Relaxed structures: R3m MoS2(0001) on Fm-3m LiBr(100)

5 cells of MoS2(0001) on 3 of LiBr(100), with [10-10] along [001]; the film is strained by +2.8% and −1.1% in the plane and +0.1% along its normal. The learned potential PET-MAD placed the film on the substrate, for up to three pairs of terminations. DFT then relaxed up to 6 Å on each side of the interface, with the rest of the substrate held and the rest of the film rigid, and the same atoms of each slab alone.

The interface (21 Br, 21 Li, 20 Mo and 40 S atoms), relaxed in r2SCAN+rVV10:
102
Lattice="3.8478 3.8478 0 -7.6956 3.8478 0 0 0 56" pbc="T T F"
Br -1.922 1.92 7.381
Br -5.77 5.768 7.381
Br -1.922 5.768 7.381
Li 0.002 0.001 7.616
Li -3.846 3.849 7.616
Li 0.002 3.849 7.616
Li -1.912 1.931 10.095
Li -5.76 5.779 10.095
Li -1.912 5.779 10.095
Br -3.846 3.845 10.178
Br 0.002 3.845 10.178
Br -3.846 7.692 10.178
Li 0 0 12.861
Br -1.924 1.924 12.861
Br 1.924 1.924 12.861
Li -3.848 3.848 12.861
Li 0 3.848 12.861
Br -1.924 5.772 12.861
Br 0 0 15.582
Li -1.924 1.924 15.582
Li 1.924 1.924 15.582
Br -3.848 3.848 15.582
Br 0 3.848 15.582
Li -1.924 5.772 15.582
Li 0 0 18.303
Br -1.924 1.924 18.303
Br 1.924 1.924 18.303
Li -3.848 3.848 18.303
Li 0 3.848 18.303
Br -1.924 5.772 18.303
Br 3.84 3.846 20.993
Br -3.848 3.852 20.991
Br 0 3.851 20.992
Li -1.924 1.928 21.061
Li 1.915 1.921 21.06
Li -1.924 5.778 21.06
Li 3.827 3.839 23.587
Li -3.85 3.858 23.583
Li -0.003 3.857 23.585
Br -1.921 1.934 23.753
Br 1.905 1.913 23.758
Br -1.92 5.784 23.75
S -0.199 2.188 27.085
S 2.884 2.962 27.088
S -5.586 3.725 27.085
S -2.514 4.486 27.085
S 0.561 5.259 27.085
Mo 0.324 0.402 28.634
Mo -1.99 2.704 28.63
Mo 1.092 3.478 28.632
Mo -4.296 5.017 28.631
Mo -1.222 5.783 28.63
S -0.201 2.187 30.175
S 2.88 2.957 30.175
S -5.586 3.724 30.175
S -2.51 4.49 30.174
S 0.566 5.263 30.175
S -1.52 0.863 33.249
S 1.558 1.633 33.249
S -3.829 3.172 33.249
S -0.75 3.942 33.249
S -3.059 6.25 33.249
Mo -0.229 2.155 34.797
Mo 2.85 2.924 34.797
Mo -5.615 3.694 34.797
Mo -2.537 4.464 34.797
Mo 0.541 5.233 34.797
S -1.518 0.864 36.345
S 1.56 1.634 36.345
S -3.827 3.173 36.345
S -0.748 3.943 36.345
S -3.057 6.251 36.345
S 0.276 0.35 39.455
S -2.033 2.659 39.455
S 1.045 3.429 39.455
S -4.342 4.968 39.455
S -1.263 5.737 39.455
Mo -1.511 0.872 41.004
Mo 1.567 1.642 41.004
Mo -3.82 3.181 41.004
Mo -0.742 3.95 41.004
Mo -3.05 6.259 41.004
S 0.278 0.351 42.552
S -2.031 2.66 42.552
S 1.047 3.43 42.552
S -4.34 4.969 42.552
S -1.261 5.738 42.552
S -0.271 2.116 45.581
S 2.807 2.886 45.581
S -5.658 3.655 45.581
S -2.58 4.425 45.581
S 0.498 5.194 45.581
Mo 0.25 0.328 47.128
Mo -2.058 2.636 47.128
Mo 1.02 3.406 47.128
Mo -4.367 4.945 47.128
Mo -1.289 5.715 47.128
S -0.27 2.116 48.675
S 2.808 2.886 48.675
S -5.657 3.655 48.675
S -2.578 4.425 48.675
S 0.5 5.194 48.675

The strained slab of R3m MoS2(0001) alone (20 Mo and 40 S atoms), relaxed in r2SCAN+rVV10:
60
Lattice="3.8478 3.8478 0 -7.6956 3.8478 0 0 0 34.56" pbc="T T F"
S -0.198 2.189 6.501
S 2.88 2.958 6.502
S -5.584 3.729 6.502
S -2.507 4.497 6.501
S 0.573 5.268 6.501
Mo 0.322 0.401 8.05
Mo -1.986 2.71 8.049
Mo 1.091 3.48 8.05
Mo -4.295 5.019 8.05
Mo -1.217 5.788 8.049
S -0.2 2.189 9.597
S 2.879 2.959 9.597
S -5.586 3.728 9.596
S -2.508 4.497 9.597
S 0.57 5.268 9.597
S -1.506 0.882 12.633
S 1.572 1.652 12.633
S -3.815 3.191 12.633
S -0.737 3.961 12.633
S -3.046 6.269 12.633
Mo -0.215 2.174 14.181
Mo 2.863 2.943 14.181
Mo -5.602 3.713 14.181
Mo -2.524 4.482 14.181
Mo 0.555 5.252 14.181
S -1.504 0.883 15.729
S 1.574 1.653 15.729
S -3.813 3.192 15.729
S -0.735 3.962 15.729
S -3.043 6.27 15.729
S 0.289 0.369 18.839
S -2.019 2.678 18.839
S 1.059 3.448 18.839
S -4.328 4.987 18.839
S -1.25 5.756 18.839
Mo -1.498 0.891 20.388
Mo 1.581 1.661 20.388
Mo -3.806 3.2 20.388
Mo -0.728 3.969 20.388
Mo -3.037 6.278 20.388
S 0.291 0.37 21.936
S -2.017 2.679 21.936
S 1.061 3.449 21.936
S -4.326 4.988 21.936
S -1.248 5.757 21.936
S -0.258 2.135 24.965
S 2.821 2.905 24.965
S -5.645 3.674 24.965
S -2.566 4.444 24.965
S 0.512 5.213 24.965
Mo 0.264 0.347 26.512
Mo -2.045 2.655 26.512
Mo 1.033 3.425 26.512
Mo -4.354 4.964 26.512
Mo -1.275 5.734 26.512
S -0.256 2.135 28.059
S 2.822 2.904 28.059
S -5.643 3.674 28.059
S -2.565 4.444 28.059
S 0.513 5.213 28.059
